Relaxed structures: Fm-3m SrF2(110) on R-3m LiRhO2(10-14)

3 cells of SrF2(110) on 4 of LiRhO2(10-14), with [001] along [20-2-1]; the film is strained by +0.9% and −0.9% in the plane and +0.1% along its normal. The learned potential PET-MAD placed the film on the substrate, for up to three pairs of terminations. DFT then relaxed up to 6 Å on each side of the interface, with the rest of the substrate held and the rest of the film rigid, and the same atoms of each slab alone.

The interface (54 F, 36 Li, 72 O, 36 Rh and 27 Sr atoms), relaxed in r2SCAN+rVV10:
225
Lattice="0 5.8283 0 -12.1373 0 0 0 0 50.4" pbc="T T F"
O -10.624 0.586 7.514
O -7.59 0.586 7.514
O -4.555 0.586 7.514
O -1.521 0.586 7.514
Rh -9.107 1.934 7.469
Rh -6.073 1.934 7.469
Rh -3.039 1.934 7.469
Rh -0.005 1.934 7.469
O -10.624 3.357 7.53
O -7.59 3.357 7.53
O -4.556 3.357 7.53
O -1.521 3.357 7.53
Li -9.107 4.983 7.514
Li -6.072 4.983 7.514
Li -3.038 4.983 7.514
Li -0.004 4.983 7.514
O -9.103 2.118 9.446
O -6.069 2.118 9.446
O -3.035 2.118 9.446
O 0 2.118 9.446
Li -10.632 0.556 9.512
Li -7.598 0.556 9.512
Li -4.563 0.556 9.512
Li -1.529 0.556 9.512
Rh -10.621 3.495 9.57
Rh -7.587 3.495 9.57
Rh -4.552 3.495 9.57
Rh -1.518 3.495 9.57
O -9.103 4.878 9.633
O -6.069 4.878 9.633
O -3.034 4.878 9.633
O 0 4.878 9.633
O -10.619 0.66 11.704
O -7.584 0.66 11.704
O -4.55 0.66 11.704
O -1.516 0.66 11.704
Li -9.116 2.197 11.736
Li -6.082 2.197 11.736
Li -3.048 2.197 11.736
Li -0.013 2.197 11.736
O -10.619 3.695 11.657
O -7.584 3.695 11.657
O -4.55 3.695 11.657
O -1.516 3.695 11.657
Rh -9.103 5.09 11.671
Rh -6.068 5.09 11.671
Rh -3.034 5.09 11.671
Rh 0 5.09 11.671
O -9.103 5.278 13.714
O -6.069 5.278 13.714
O -3.034 5.278 13.714
O 0 5.278 13.714
Rh -10.62 0.844 13.761
Rh -7.586 0.844 13.761
Rh -4.551 0.844 13.761
Rh -1.517 0.844 13.761
O -9.103 2.237 13.809
O -6.069 2.237 13.809
O -3.034 2.237 13.809
O 0 2.237 13.809
Li -10.62 3.758 13.761
Li -7.586 3.758 13.761
Li -4.551 3.758 13.761
Li -1.517 3.758 13.761
O -10.62 1.03 15.814
O -7.586 1.03 15.814
O -4.551 1.03 15.814
O -1.517 1.03 15.814
Rh -9.103 2.424 15.861
Rh -6.069 2.424 15.861
Rh -3.034 2.424 15.861
Rh 0 2.424 15.861
O -10.62 3.817 15.909
O -7.586 3.817 15.909
O -4.551 3.817 15.909
O -1.517 3.817 15.909
Li -9.103 5.338 15.861
Li -6.069 5.338 15.861
Li -3.034 5.338 15.861
Li 0 5.338 15.861
O -9.103 2.61 17.914
O -6.069 2.61 17.914
O -3.034 2.61 17.914
O 0 2.61 17.914
Li -10.62 1.089 17.961
Li -7.586 1.089 17.961
Li -4.551 1.089 17.961
Li -1.517 1.089 17.961
Rh -10.62 4.003 17.961
Rh -7.586 4.003 17.961
Rh -4.551 4.003 17.961
Rh -1.517 4.003 17.961
O -9.103 5.397 18.009
O -6.069 5.397 18.009
O -3.034 5.397 18.009
O 0 5.397 18.009
O -10.627 1.158 20.05
Li -9.088 2.636 19.961
Li -6.016 2.639 20.014
Li -3.052 2.643 20.044
Li -0.067 2.643 20.011
O -10.619 4.197 20.012
O -7.582 4.194 20.013
O -4.549 4.182 20.014
O -1.521 4.187 20.014
Rh -9.098 5.593 20.031
O -7.57 1.157 20.074
O -1.527 1.154 20.137
Rh -6.057 5.582 20.071
Rh -3.037 5.579 20.087
Rh -0.009 5.587 20.054
O -4.545 1.154 20.162
O -9.099 5.809 22.034
Rh -10.623 1.348 22.115
Rh -7.568 1.342 22.149
Li -10.696 4.183 22.125
O -12.121 5.791 22.087
O -6.077 5.78 22.117
O -3.034 5.761 22.134
Rh -1.528 1.327 22.23
O -9.086 2.715 22.249
Li -7.498 4.225 22.198
Rh -4.544 1.326 22.259
O -0.032 2.726 22.326
Li -1.59 4.249 22.338
O -6.036 2.723 22.377
O -3.039 2.714 22.41
Li -4.529 4.292 22.397
Li -9.194 5.611 23.882
O -10.601 1.349 24.137
Li -11.971 5.633 24.059
O -7.606 1.388 24.174
Rh -9.123 2.769 24.23
O -10.553 4.185 24.211
O -4.564 1.491 24.304
O -1.488 1.458 24.268
Rh -12.049 2.804 24.339
O -7.694 4.213 24.255
Li -6.317 5.727 24.316
Rh -6.147 2.848 24.38
Rh -3.011 2.878 24.414
O -4.603 4.235 24.387
O -1.412 4.225 24.356
Li -2.97 0.053 24.528
F -11.508 2.75 26.407
F -6.661 2.97 26.497
F -2.89 0.108 26.591
F -2.9 3.012 26.563
Sr -8.823 4.644 26.613
F -6.794 0.056 26.652
Sr -4.82 4.54 26.803
Sr -0.914 4.559 26.771
F -10.942 5.689 26.871
F -8.948 3.094 28.465
Sr -10.989 1.589 28.576
Sr -6.876 1.61 28.595
Sr -2.866 1.604 28.641
F -8.874 0.194 28.657
F -0.89 0.189 28.739
F -4.864 3.065 28.73
F -0.882 3.082 28.722
F -4.865 0.183 28.751
F -2.867 0.148 30.715
F -10.946 0.159 30.672
F -6.914 0.158 30.691
F -10.928 3.052 30.657
F -6.944 3.058 30.655
F -2.867 3.061 30.709
Sr -8.938 4.53 30.669
Sr -4.891 4.524 30.735
Sr -0.838 4.523 30.723
F -8.934 0.146 32.729
F -4.888 0.146 32.729
F -0.842 0.146 32.729
Sr -10.957 1.609 32.729
Sr -6.911 1.609 32.729
Sr -2.865 1.609 32.729
F -8.934 3.072 32.729
F -4.888 3.072 32.729
F -0.842 3.072 32.729
F -10.957 0.158 34.772
F -6.911 0.158 34.772
F -2.865 0.158 34.772
F -10.957 3.06 34.772
F -6.911 3.06 34.772
F -2.865 3.06 34.772
Sr -8.934 4.523 34.772
Sr -4.888 4.523 34.772
Sr -0.842 4.523 34.772
F -8.934 0.146 36.816
F -4.888 0.146 36.816
F -0.842 0.146 36.816
Sr -10.957 1.609 36.816
Sr -6.911 1.609 36.816
Sr -2.865 1.609 36.816
F -8.934 3.072 36.816
F -4.888 3.072 36.816
F -0.842 3.072 36.816
Sr -8.934 4.523 38.837
Sr -4.889 4.523 38.837
Sr -0.843 4.523 38.837
F -10.956 0.159 38.871
F -6.911 0.159 38.871
F -2.865 0.159 38.871
F -10.956 3.056 38.873
F -6.91 3.056 38.873
F -2.865 3.056 38.873
F -8.933 0.15 40.873
F -4.887 0.15 40.873
F -0.841 0.15 40.873
F -8.933 3.067 40.874
F -4.887 3.067 40.874
F -0.841 3.067 40.874
Sr -10.957 1.609 40.965
Sr -6.912 1.609 40.965
Sr -2.866 1.609 40.965
Sr -8.934 4.523 42.784
Sr -4.888 4.523 42.784
Sr -0.842 4.523 42.784
F -10.956 0.062 42.917
F -6.91 0.062 42.917
F -2.864 0.062 42.917
F -10.956 3.156 42.925
F -6.91 3.156 42.925
F -2.864 3.156 42.925

The strained slab of Fm-3m SrF2(110) alone (54 F and 27 Sr atoms), relaxed in r2SCAN+rVV10:
81
Lattice="0 5.8283 0 -12.1373 0 0 0 0 30.24" pbc="T T F"
F -10.951 0.053 6.974
F -6.906 0.054 6.975
F -2.861 0.053 6.973
F -10.951 3.147 6.968
F -6.906 3.147 6.969
F -2.861 3.147 6.967
Sr -8.93 4.515 7.112
Sr -4.885 4.515 7.111
Sr -0.838 4.515 7.112
Sr -10.954 1.602 8.925
Sr -6.909 1.601 8.925
Sr -2.863 1.601 8.92
F -8.93 0.143 9.02
F -4.884 0.143 9.018
F -0.838 0.144 9.019
F -8.93 3.058 9.018
F -4.883 3.058 9.017
F -0.839 3.058 9.018
F -6.906 0.15 11.023
F -2.861 0.15 11.025
F -10.953 0.15 11.024
F -10.953 3.049 11.023
F -6.907 3.049 11.023
F -2.861 3.049 11.024
Sr -8.931 4.514 11.057
Sr -4.883 4.514 11.057
Sr -0.84 4.514 11.057
F -8.93 0.137 13.077
F -4.884 0.137 13.077
F -0.839 0.137 13.077
Sr -10.953 1.6 13.077
Sr -6.907 1.6 13.077
Sr -2.861 1.6 13.077
F -8.93 3.063 13.077
F -4.884 3.063 13.077
F -0.839 3.063 13.077
F -10.953 0.149 15.121
F -6.907 0.149 15.121
F -2.861 0.149 15.121
F -10.953 3.051 15.121
F -6.907 3.051 15.121
F -2.862 3.051 15.121
Sr -8.93 4.514 15.121
Sr -4.884 4.514 15.121
Sr -0.839 4.514 15.121
F -8.93 0.137 17.164
F -4.884 0.137 17.164
F -0.839 0.137 17.164
Sr -10.953 1.6 17.164
Sr -6.907 1.6 17.164
Sr -2.861 1.6 17.164
F -8.93 3.063 17.164
F -4.884 3.063 17.164
F -0.839 3.063 17.164
F -10.953 0.15 19.22
F -6.907 0.15 19.22
F -2.861 0.15 19.22
F -10.953 3.047 19.221
F -6.907 3.047 19.221
F -2.861 3.047 19.221
Sr -8.931 4.514 19.185
Sr -4.885 4.514 19.185
Sr -0.839 4.514 19.185
F -8.929 0.142 21.221
F -4.883 0.142 21.221
F -0.838 0.142 21.221
F -8.929 3.058 21.223
F -4.883 3.058 21.223
F -0.838 3.058 21.223
Sr -10.954 1.6 21.314
Sr -6.908 1.6 21.314
Sr -2.862 1.6 21.314
Sr -8.93 4.514 23.132
Sr -4.885 4.514 23.132
Sr -0.839 4.514 23.132
F -10.952 0.053 23.266
F -6.906 0.053 23.266
F -2.861 0.053 23.266
F -10.952 3.147 23.273
F -6.906 3.147 23.273
F -2.861 3.147 23.273
